Relaxed point defects in ZnCdO2 (P41212)

Each is one defect in a periodic cell, named by the atoms that it adds and removes. Nearby atoms may have rearranged, and its site needn't be the most stable one. Unless it was free, the lattice is the bulk crystal's, which may come from another functional.

O in place of one Zn atom (Cd16O33Zn15, charge -1, atomic moments summing to 0.9 μB), loosely relaxed in r2SCAN:
64
Lattice="5.7557 5.7557 -6.9381 5.7557 -5.7557 -6.9381 -5.7557 5.7557 -6.9381" pbc="T T T"
O 6.657 4.602 -17.496
Zn 4.679 4.732 -17.412
O 4.603 6.694 -17.199
O 4.04 3.895 -15.735
Cd 1.724 9.595 -15.654
Zn 9.667 1.826 -15.632
Zn 4.207 1.964 -15.61
Cd 1.987 4.692 -15.585
O 2.2 1.431 -15.465
O 7.657 1.803 -15.478
O 1.997 7.168 -15.542
O 10.371 1.139 -14.035
O 4.935 1.308 -13.966
Zn 6.935 1.113 -13.828
Cd 4.717 4.714 -13.799
Zn 1 7.156 -13.79
O 1.167 5.013 -13.651
O 0.835 9.342 -13.745
Cd 3.668 1.771 -12.257
O 7.58 2.01 -12.254
O 1.53 2.069 -12.22
Zn 1.708 3.987 -12.109
O 1.883 7.543 -12.079
Zn 1.773 9.561 -12.084
O 3.74 4.063 -12.014
O 6.655 4.594 -10.556
O 6.638 -1.121 -10.503
Cd 6.684 1.2 -10.511
Zn 4.643 -1.038 -10.425
O 4.496 0.956 -10.364
Cd 1.092 1.103 -10.402
O 0.826 4.535 -10.429
Zn -1.149 4.713 -10.378
Zn 4.634 4.675 -10.42
O -1.217 6.729 -10.286
Cd 1.064 6.721 -10.325
O 4.617 6.68 -10.266
O 4.022 -1.934 -8.831
O -1.801 3.796 -8.785
O 4.028 3.812 -8.808
Cd 1.803 -1.732 -8.677
Zn -1.797 1.802 -8.662
Zn 3.966 1.833 -8.702
Cd 1.818 3.935 -8.6
O 1.98 1.698 -8.514
O -3.725 6.134 -7.693
O 4.777 1.139 -7.089
O -0.864 1.198 -7.072
Cd 4.761 -1.087 -6.977
Cd -1.156 4.834 -6.983
Cd 4.82 4.806 -6.957
Zn 1.12 1.115 -6.902
O 1.184 -0.875 -6.793
O 1.091 4.879 -6.788
O 1.695 2.022 -5.286
Cd 4.132 -3.865 -5.205
Zn 1.844 -1.779 -5.212
Cd -1.697 1.865 -5.203
Cd 3.968 1.895 -5.249
Zn 1.774 4.03 -5.178
O 3.813 -1.63 -5.091
O -2.006 4.114 -5.116
O 3.749 4.102 -5.096
Cd 1.048 1.075 -3.479

Cd in place of one O atom (Cd17O31Zn16, charge +2), relaxed in r2SCAN:
64
Lattice="5.7557 5.7557 -6.9381 5.7557 -5.7557 -6.9381 -5.7557 5.7557 -6.9381" pbc="T T T"
O 6.563 4.696 -17.491
Zn 4.582 4.658 -17.356
O 4.34 6.668 -17.19
O 4.042 3.735 -15.741
Cd 7.349 3.867 -15.655
Zn 3.978 1.732 -15.595
Cd 1.81 3.841 -15.613
Zn 3.746 7.611 -15.602
O 1.976 1.613 -15.483
O 7.712 1.716 -15.513
O 1.592 7.623 -15.526
O 4.837 1.152 -13.951
Zn 6.832 1.038 -13.928
Cd 4.576 4.649 -13.859
Zn 1.087 1.115 -13.822
Zn 1.134 6.763 -13.779
O 1.228 4.815 -13.747
O 7.452 1.981 -12.336
O 1.667 1.926 -12.163
Zn 7.49 3.98 -12.169
O 1.63 7.762 -12.236
Cd 3.936 1.781 -12.07
Zn 1.781 3.912 -12.093
Zn 1.719 9.781 -12.133
O 3.755 4.031 -11.97
O 6.653 -1.29 -10.555
Cd 7.065 0.86 -10.577
O 6.614 4.626 -10.564
O 0.903 4.488 -10.458
Zn 4.684 -1.08 -10.428
Zn -1.093 4.655 -10.394
Zn 4.629 4.778 -10.421
Cd 1.077 6.722 -10.394
Cd 0.836 1.174 -10.281
O -1.172 6.643 -10.301
O 4.571 6.758 -10.283
O 4.685 0.965 -10.158
O 3.896 -1.779 -8.787
Zn 5.362 2.279 -8.751
O -1.761 3.791 -8.781
O 4.142 3.773 -8.786
Zn 3.926 -3.831 -8.699
Cd 1.863 3.632 -8.69
Cd -3.898 4.258 -8.694
Cd 3.026 0.906 -8.579
O 4.778 1.134 -7.157
O 4.858 -4.418 -7.098
O -1.095 1.177 -7.09
Cd 4.772 -1.188 -6.882
Zn 0.851 1.074 -6.918
Cd -1.035 4.674 -6.932
O 1.221 4.78 -6.931
Cd 4.579 4.867 -6.922
O 1.082 -0.879 -6.846
O -4.689 4.879 -6.801
O 1.691 1.935 -5.438
Zn 1.77 3.915 -5.284
Cd 3.938 -3.878 -5.227
Cd 3.97 1.813 -5.215
Cd -1.882 1.895 -5.178
O 3.732 -1.656 -5.066
O 3.742 4.042 -5.109
O -2.03 4.133 -5.077
Cd 1.059 1.123 -3.515

Cd in place of one O atom (Cd17O31Zn16, charge +4), relaxed in r2SCAN:
64
Lattice="5.7557 5.7557 -6.9381 5.7557 -5.7557 -6.9381 -5.7557 5.7557 -6.9381" pbc="T T T"
O 6.691 4.784 -17.451
Zn 4.663 4.616 -17.396
O 4.305 6.582 -17.179
Cd 6.963 3.536 -15.696
O 4.43 3.624 -15.734
Cd 2.101 4.064 -15.703
Zn 3.966 1.646 -15.588
Zn 9.624 1.802 -15.603
Zn 3.659 7.526 -15.592
O 7.654 1.483 -15.537
O 2.004 1.869 -15.489
O 1.57 7.619 -15.538
O 4.557 6.816 -13.993
O 4.748 1.07 -13.923
Zn 6.712 1.057 -13.853
Zn 1.143 1.199 -13.908
Cd 4.603 4.573 -13.816
O 1.457 4.873 -13.764
Zn 1.05 6.8 -13.826
O 7.281 2.128 -12.346
O 1.531 7.846 -12.273
O 1.717 2.047 -12.249
Cd 9.462 1.744 -12.146
Zn 1.947 4.007 -12.068
Cd 3.738 7.562 -12.063
Cd 3.913 1.659 -12.018
O 3.909 3.935 -11.921
Cd 0.67 1.212 -10.652
Cd 6.799 1.045 -10.554
O 6.726 -1.154 -10.538
O 0.92 4.478 -10.498
Zn 4.821 4.762 -10.45
Cd 0.921 6.743 -10.531
Zn 4.753 -1.225 -10.398
Zn -1.112 4.546 -10.417
O -1.27 6.532 -10.293
O 4.571 6.719 -10.265
O 4.392 0.831 -10.03
O -1.762 3.689 -8.809
O 3.979 -1.955 -8.744
Zn 4.892 2.149 -8.65
O 4.247 3.918 -8.746
Cd -3.94 4.148 -8.732
Cd 2.104 4.411 -8.716
Cd 3.077 0.027 -8.252
O 4.761 0.974 -7.101
O 4.873 -4.373 -7.024
O 1.329 -0.709 -7.046
Cd -1.054 4.572 -6.969
Cd 5.167 -1.693 -6.867
O 1.191 4.835 -6.838
Cd 4.794 4.854 -6.811
O -4.51 4.986 -6.811
Zn 0.63 1.096 -6.597
O 1.692 2.005 -5.4
Zn 1.879 -1.638 -5.317
O 3.848 -1.766 -5.161
Cd 3.93 1.715 -5.222
Zn 1.834 3.982 -5.246
Zn -3.929 4.092 -5.184
O -1.947 4.04 -5.058
O 3.814 3.974 -5.108
O 1.022 -0.981 -3.718
Cd 1.05 1.246 -3.426

Zn in place of one O atom (Cd16O31Zn17, charge +2), relaxed in r2SCAN:
64
Lattice="5.7557 5.7557 -6.9381 5.7557 -5.7557 -6.9381 -5.7557 5.7557 -6.9381" pbc="T T T"
O 6.588 4.665 -17.486
Zn 4.609 4.655 -17.345
O 4.44 6.668 -17.165
O 4.017 3.752 -15.731
Zn 3.978 1.749 -15.59
Cd 1.786 3.841 -15.616
Cd 7.401 3.884 -15.643
Zn 3.8 7.61 -15.604
O 1.969 1.608 -15.484
O 7.712 1.716 -15.513
O 1.558 7.621 -15.531
Zn 6.85 1.039 -13.924
O 4.847 1.159 -13.944
Cd 4.608 4.667 -13.86
Zn 1.077 1.111 -13.813
Zn 1.116 6.746 -13.803
O 1.174 4.81 -13.743
O 7.477 1.968 -12.321
O 1.629 7.741 -12.268
Zn 7.502 3.973 -12.162
Cd 3.905 1.773 -12.08
O 1.643 1.906 -12.135
Zn 1.75 3.896 -12.091
Zn 1.717 9.764 -12.145
O 3.731 4.024 -11.995
O 6.62 -1.259 -10.556
Cd 7.012 0.881 -10.574
O 6.596 4.612 -10.569
Zn 4.607 4.787 -10.454
Zn 4.643 -1.075 -10.43
O 0.912 4.487 -10.436
Zn -1.08 4.668 -10.371
Cd 1.091 6.727 -10.4
O -1.166 6.66 -10.3
O 4.561 6.762 -10.3
Cd 0.966 1.118 -10.183
O 4.541 0.979 -10.095
O 3.919 -1.813 -8.796
O -1.778 3.792 -8.774
O 4.138 3.816 -8.789
Zn 3.928 -3.851 -8.697
Zn 5.349 2.332 -8.743
Cd 1.88 3.601 -8.68
Cd -3.909 4.265 -8.694
Zn 3.182 0.969 -8.612
O 4.628 1.133 -7.237
O 4.85 -4.408 -7.082
O -1.019 1.189 -7.104
Zn 0.963 1.067 -7.006
Cd 4.714 -1.188 -6.886
Cd -1.017 4.676 -6.939
O 1.235 4.777 -6.931
Cd 4.557 4.886 -6.9
O 1.105 -0.888 -6.839
O -4.706 4.872 -6.801
O 1.679 1.936 -5.448
Zn 1.761 3.915 -5.27
Cd 3.978 -3.878 -5.176
Cd 3.947 1.801 -5.225
Cd -1.86 1.891 -5.214
O 3.738 4.037 -5.088
O -2.033 4.13 -5.094
O 3.738 -1.655 -5.037
Cd 1.052 1.113 -3.529
